Relaxed structures: I41/amd Mo2N(001) on I-42d AgAlSe2(101)

4 cells of Mo2N(001) on 2 of AgAlSe2(101), with [110] along [010]; the film is strained by +3.1% and −0.7% in the plane and −1.0% along its normal. The learned potential PET-MAD placed the film on the substrate, for up to three pairs of terminations. DFT then relaxed up to 6 Å on each side of the interface, with the rest of the substrate held and the rest of the film rigid, and the same atoms of each slab alone.

The interface (16 Ag, 16 Al, 48 Mo, 24 N and 32 Se atoms), relaxed in r2SCAN+rVV10:
136
Lattice="5.9761 0 0 0 12.4091 0 0 0 44.8" pbc="T T F"
Se 1.581 0.528 6.657
Se 4.569 6.733 6.657
Se 1.657 4.367 7.48
Se 4.645 10.572 7.48
Al 2.615 2.254 7.765
Al 5.603 8.458 7.765
Al 3.016 6.144 8.317
Al 0.028 12.348 8.317
Se 4.627 1.885 8.904
Se 1.639 8.09 8.904
Ag 0.173 3.979 9.609
Ag 3.161 10.183 9.609
Se 4.255 5.691 10.336
Se 1.267 11.896 10.336
Ag 3 1.404 10.923
Ag 0.012 7.609 10.923
Se 1.494 3.408 11.826
Se 4.482 9.613 11.826
Al 2.988 5.214 12.29
Al 0 11.418 12.29
Se 4.7 0.92 12.945
Se 1.712 7.125 12.945
Al 0 2.831 13.599
Al 2.988 9.036 13.599
Se 4.482 4.637 14.063
Se 1.494 10.842 14.063
Ag 2.988 0.448 14.909
Ag 0 6.653 14.909
Se 1.276 2.359 15.563
Se 4.264 8.564 15.563
Ag 2.988 4.27 16.218
Ag 0 10.475 16.218
Se 4.482 0.082 17.064
Se 1.494 6.286 17.064
Al 0 1.887 17.527
Al 2.988 8.092 17.527
Se 4.7 3.798 18.182
Se 1.712 10.003 18.182
Al 0 5.709 18.837
Al 2.988 11.914 18.837
Se 1.494 1.311 19.3
Se 4.482 7.515 19.3
Ag 2.988 3.326 20.146
Ag 0 9.531 20.146
Se 1.276 5.237 20.801
Se 4.264 11.442 20.801
Ag 5.953 0.938 21.414
Ag 3.18 7.011 21.593
Se 4.557 3.004 22.198
Se 1.5 9.016 22.323
Al 2.938 10.915 22.703
Al 0.07 4.766 22.821
Se 1.672 0.434 23.332
Se 4.699 6.529 23.734
Al 3.057 2.322 23.912
Al 5.929 8.554 24.097
Se 4.438 10.35 24.445
Se 1.72 4.225 24.542
Se 4.547 1.413 25.489
Ag 0.615 11.864 25.6
Ag 3.393 5.869 26.263
Ag 0.474 2.837 26.377
Ag 3.218 11.762 26.435
Se 0.569 8.612 26.491
N 3.204 2.745 28.088
N 0.327 5.695 28.085
N 0.159 12.056 28.122
Mo 4.664 1.329 28.195
Mo 1.595 10.467 28.242
Mo 1.766 1.019 28.348
Mo 1.849 4.277 28.273
Mo 4.966 7.295 28.265
N 3.326 8.833 28.253
Mo 4.773 4.244 28.371
Mo 1.84 7.322 28.37
Mo 4.81 10.302 28.407
Mo 0.295 2.652 30.032
Mo 3.277 11.999 30.022
Mo 3.353 5.743 30.081
Mo 0.318 8.846 30.102
Mo 3.315 2.588 30.166
Mo 0.305 5.745 30.178
Mo 0.358 11.882 30.174
N 4.818 1.045 30.256
N 1.812 4.176 30.264
N 4.806 7.272 30.298
Mo 3.292 8.8 30.283
N 1.837 10.36 30.28
Mo 1.805 1.075 32.055
N 0.311 2.62 32.146
Mo 4.792 4.157 32.06
Mo 1.831 7.292 32.07
Mo 4.768 10.358 32.063
N 3.305 11.937 32.143
N 3.299 5.717 32.175
N 0.313 8.827 32.185
Mo 4.813 1.071 32.336
Mo 1.809 4.179 32.348
Mo 4.772 7.308 32.36
Mo 1.855 10.358 32.36
Mo 3.323 2.613 33.961
Mo 0.335 5.715 33.961
Mo 3.323 8.817 33.961
Mo 0.335 11.92 33.961
N 1.784 1.106 34.141
N 4.772 4.208 34.141
N 1.784 7.311 34.141
N 4.772 10.413 34.141
Mo 0.32 2.655 34.246
Mo 3.308 5.758 34.246
Mo 0.32 8.86 34.246
Mo 3.308 11.962 34.246
N 3.274 2.633 36.014
N 0.286 5.735 36.014
N 3.274 8.838 36.014
N 0.286 11.94 36.014
Mo 4.76 1.054 36.12
Mo 1.772 4.156 36.12
Mo 4.76 7.259 36.12
Mo 1.772 10.361 36.12
Mo 1.823 1.089 36.249
Mo 4.811 4.191 36.249
Mo 1.823 7.294 36.249
Mo 4.811 10.396 36.249
Mo 0.302 2.606 37.928
Mo 3.29 5.708 37.928
Mo 0.302 8.81 37.928
Mo 3.29 11.912 37.928
Mo 3.41 2.707 37.993
Mo 0.422 5.809 37.993
Mo 3.41 8.911 37.993
Mo 0.422 12.014 37.993
N 4.764 1.026 38.265
N 1.776 4.128 38.265
N 4.764 7.231 38.265
N 1.776 10.333 38.265

The strained slab of I41/amd Mo2N(001) alone (48 Mo and 24 N atoms), relaxed in r2SCAN+rVV10:
72
Lattice="5.9761 0 0 0 12.4091 0 0 0 24" pbc="T T F"
N 3.356 2.656 6.875
N 0.368 5.758 6.875
N 3.356 8.86 6.875
N 0.368 11.962 6.875
Mo 4.855 1.116 7.14
Mo 1.867 4.218 7.14
Mo 4.854 7.32 7.14
Mo 1.867 10.423 7.14
Mo 1.866 1.1 7.242
Mo 4.855 4.203 7.241
Mo 1.866 7.304 7.242
Mo 4.855 10.408 7.241
Mo 0.378 2.648 8.873
Mo 3.366 5.75 8.873
Mo 0.377 8.854 8.873
Mo 3.367 11.953 8.873
Mo 3.351 2.649 9.015
Mo 0.362 5.75 9.015
Mo 3.352 8.854 9.015
Mo 0.362 11.954 9.015
N 4.85 1.091 9.131
N 1.862 4.193 9.131
N 4.85 7.296 9.131
N 1.861 10.398 9.131
Mo 1.859 1.098 10.901
Mo 4.846 4.199 10.901
Mo 1.858 7.302 10.901
Mo 4.846 10.403 10.901
N 0.361 2.654 10.994
N 3.349 5.756 10.994
N 0.361 8.858 10.994
N 3.349 11.961 10.994
Mo 4.843 1.115 11.206
Mo 1.855 4.217 11.206
Mo 4.843 7.319 11.206
Mo 1.856 10.421 11.206
Mo 3.363 2.648 12.801
Mo 0.375 5.75 12.801
Mo 3.363 8.853 12.801
Mo 0.375 11.955 12.801
N 1.824 1.141 12.981
N 4.812 4.244 12.981
N 1.824 7.346 12.981
N 4.812 10.448 12.981
Mo 0.36 2.69 13.085
Mo 3.349 5.793 13.085
Mo 0.36 8.895 13.085
Mo 3.349 11.997 13.085
N 3.314 2.668 14.854
N 0.326 5.771 14.854
N 3.314 8.873 14.854
N 0.326 11.975 14.854
Mo 4.8 1.089 14.96
Mo 1.812 4.192 14.96
Mo 4.8 7.294 14.96
Mo 1.812 10.396 14.96
Mo 1.863 1.124 15.089
Mo 4.851 4.227 15.089
Mo 1.863 7.329 15.089
Mo 4.851 10.431 15.089
Mo 0.342 2.641 16.768
Mo 3.45 2.742 16.833
Mo 3.33 5.743 16.768
Mo 0.462 5.844 16.833
Mo 0.342 8.845 16.768
Mo 3.45 8.947 16.833
Mo 3.33 11.947 16.768
Mo 0.462 12.049 16.833
N 4.804 1.061 17.105
N 1.816 4.163 17.105
N 4.804 7.266 17.105
N 1.816 10.368 17.105

The interface (16 Ag, 16 Al, 48 Mo, 24 N and 32 Se atoms), relaxed in r2SCAN+rVV10:
136
Lattice="5.9761 0 0 0 12.4091 0 0 0 44.8" pbc="T T F"
Se 3.868 2.917 6.7
Se 0.88 9.122 6.7
Ag 5.735 1.438 7.296
Ag 2.747 7.642 7.296
Ag 5.642 4.197 8.073
Ag 2.654 10.402 8.073
Se 1.631 0.427 8.56
Se 4.619 6.631 8.56
Al 3.069 2.38 8.844
Al 0.081 8.584 8.844
Se 1.736 4.245 9.623
Se 4.724 10.45 9.623
Al 2.989 6.187 10.268
Al 0.001 12.392 10.268
Se 4.474 1.778 10.723
Se 1.486 7.982 10.723
Ag 0 3.775 11.568
Ag 2.988 9.979 11.568
Se 4.264 5.686 12.223
Se 1.276 11.89 12.223
Ag 2.988 1.392 12.878
Ag 0 7.597 12.878
Se 1.494 3.408 13.723
Se 4.482 9.613 13.723
Al 2.988 5.214 14.187
Al 0 11.418 14.187
Se 4.7 0.92 14.842
Se 1.712 7.125 14.842
Al 0 2.831 15.496
Al 2.988 9.036 15.496
Se 4.482 4.637 15.96
Se 1.494 10.842 15.96
Ag 2.988 0.448 16.806
Ag 0 6.653 16.806
Se 1.276 2.359 17.46
Se 4.264 8.564 17.46
Ag 2.988 4.27 18.115
Ag 0 10.475 18.115
Se 4.482 0.082 18.961
Se 1.494 6.286 18.961
Al 0 1.887 19.424
Al 2.988 8.092 19.424
Se 4.7 3.798 20.079
Se 1.712 10.003 20.079
Al 0 5.709 20.734
Al 2.988 11.914 20.734
Se 1.494 1.311 21.197
Se 4.482 7.515 21.197
Ag 3.133 3.239 22.17
Ag 0.109 9.497 22.172
Se 4.339 11.47 22.637
Se 1.179 5.066 22.658
Ag 2.981 6.831 23.21
Ag 0.117 1.012 23.458
Se 1.776 8.957 24.226
Se 4.505 2.881 24.408
Al 3.105 10.921 24.609
Al 5.847 4.824 24.67
Se 1.851 0.352 25.45
Se 4.615 6.754 25.399
Al 0.169 8.491 25.933
Se 5.126 10.711 25.908
Se 1.771 4.835 26.024
Al 3.439 1.923 26.45
N 0.532 8.132 27.768
N 0.424 1.881 27.944
Mo 4.97 0.369 28.11
Mo 1.871 3.346 28.137
Mo 4.869 6.64 28.111
Mo 1.94 0.298 28.221
N 3.507 4.965 28.222
Mo 1.881 6.317 28.227
Mo 1.978 9.667 28.237
N 3.408 11.225 28.153
Mo 4.856 3.364 28.302
Mo 4.848 9.723 28.299
Mo 3.426 1.857 29.926
Mo 0.432 5.047 29.908
Mo 3.381 8.037 29.923
Mo 0.45 11.174 29.948
Mo 0.441 1.796 30.045
Mo 0.383 7.963 29.953
N 4.877 0.26 30.142
N 1.875 3.38 30.184
Mo 3.374 4.955 30.236
N 4.87 6.486 30.186
N 1.82 9.499 30.202
Mo 3.349 11.135 30.185
Mo 4.852 9.605 31.941
Mo 1.893 0.287 31.958
N 3.383 1.829 32.042
Mo 4.871 3.408 31.969
N 0.388 4.943 32.04
Mo 1.899 6.481 31.957
N 3.376 8.04 32.04
N 0.389 11.132 32.06
Mo 4.859 0.269 32.233
Mo 1.887 3.38 32.24
Mo 4.837 6.449 32.251
Mo 1.884 9.591 32.264
Mo 0.4 1.837 33.854
Mo 3.388 4.939 33.854
Mo 0.4 8.041 33.854
Mo 3.388 11.143 33.854
N 1.849 0.241 34.034
N 4.838 3.344 34.034
N 1.849 6.446 34.034
N 4.838 9.548 34.034
Mo 3.374 1.794 34.139
Mo 0.386 4.897 34.139
Mo 3.374 7.999 34.139
Mo 0.386 11.101 34.139
N 0.352 1.816 35.907
N 3.34 4.919 35.907
N 0.352 8.021 35.907
N 3.34 11.123 35.907
Mo 4.826 0.293 36.013
Mo 1.837 3.395 36.013
Mo 4.826 6.498 36.013
Mo 1.837 9.6 36.013
Mo 1.888 0.258 36.142
Mo 4.876 3.36 36.142
Mo 1.888 6.463 36.142
Mo 4.876 9.565 36.142
Mo 3.356 1.844 37.821
Mo 0.368 4.946 37.821
Mo 3.356 8.049 37.821
Mo 0.368 11.151 37.821
Mo 0.488 1.743 37.886
Mo 3.476 4.845 37.886
Mo 0.488 7.947 37.886
Mo 3.476 11.05 37.886
N 4.83 0.321 38.158
N 1.842 3.424 38.158
N 4.83 6.526 38.158
N 1.842 9.628 38.158
